Relaxed structures: In0.0625Ga0.9375As/Al0.1875Ga0.8125As0.75Sb0.25 on GaAs(001)

Each layer is strained to the substrate's lattice, and an alloy is one quasirandom cell.

A superlattice of the two layers (Al5As42Ga41In2Sb6), relaxed in r2SCAN:
96
Lattice="7.9917 0 0 0 7.9917 0 0 0 34.7432" pbc="T T T"
In 7.982 7.988 0.634
Ga 0.024 4.01 0.689
Ga 3.974 4.072 0.784
Ga 4 7.891 0.751
As 6.016 4.015 2.137
As 1.976 4.016 2.176
As 2.056 7.97 2.203
As 5.931 7.97 2.213
Ga 2.008 2 3.578
Ga 5.982 2.012 3.568
Ga 1.987 5.989 3.616
Ga 6.006 5.976 3.604
As 3.997 2.006 4.997
As 7.989 1.994 4.985
As 3.999 5.984 5.004
As 7.99 5.995 5.029
Ga 3.998 0 6.412
Ga 7.991 0.008 6.426
Ga 0.001 3.986 6.421
Ga 3.996 3.994 6.406
As 2.003 0.003 7.837
As 5.99 0.003 7.837
As 2.015 3.992 7.817
As 5.978 3.992 7.816
Ga 2.018 2.01 9.242
Ga 5.977 2.009 9.239
Ga 2.016 5.981 9.238
Ga 5.978 5.983 9.235
As -0.001 2.078 10.606
As 7.991 5.913 10.605
As 4 1.992 10.685
As 3.999 6 10.687
In 0.005 0 12.135
Ga 3.995 0.004 12.123
Ga 4.005 3.993 12.094
Ga 7.984 3.995 12.095
As 2.004 3.991 13.495
As 5.99 3.992 13.532
As 2.099 0.007 13.643
As 5.897 0.005 13.636
Ga 5.975 2.023 15.004
Ga 2.017 2.05 14.985
Ga 2.034 5.944 14.959
Ga 5.962 5.969 14.984
As 0.013 5.968 16.328
As 0.01 2.025 16.39
As 3.986 2.045 16.434
As 3.986 5.948 16.426
Ga 0.069 7.958 17.721
Ga 7.987 4.033 17.821
Ga 3.921 7.989 17.774
Ga 4.002 4 17.905
As 1.972 7.968 19.229
As 1.968 4.018 19.262
As 6.026 4.029 19.308
Sb 6.015 7.984 19.289
Al 1.905 1.991 20.611
Ga 1.99 5.996 20.707
Al 6.123 2.109 20.784
Ga 5.998 5.925 20.856
As 0.08 2.011 22.219
Sb 3.955 2.005 22.198
As 0.052 5.983 22.21
As 3.941 5.974 22.208
Ga 0.107 4.004 23.648
Ga 0.087 7.984 23.63
Ga 3.885 4.077 23.723
Ga 3.902 7.897 23.701
As 1.977 4.005 25.194
Sb 6.008 4.01 25.196
As 1.977 7.98 25.181
Sb 6.008 7.977 25.193
Al 1.991 2.004 26.607
Ga 1.98 5.985 26.613
Ga 5.994 1.995 26.805
Ga 6.007 5.997 26.822
As 0.057 2.012 28.133
As 3.933 2.003 28.115
As 0.06 5.981 28.123
As 3.935 5.992 28.111
Ga 3.963 4 29.545
Ga 0.105 7.971 29.508
Ga 3.884 7.99 29.525
Ga 0.032 4.018 29.573
As 5.982 4.021 30.948
As 2.01 4.009 31.008
As 1.983 7.971 31.047
Sb 6.001 7.98 31.011
Al 1.931 2.015 32.402
Al 6.076 2.136 32.464
Ga 5.965 5.885 32.533
Ga 2.016 5.965 32.486
As 0.025 2.122 33.892
As 0.007 5.88 33.879
Sb 3.987 2.004 33.994
As 3.981 5.962 33.991
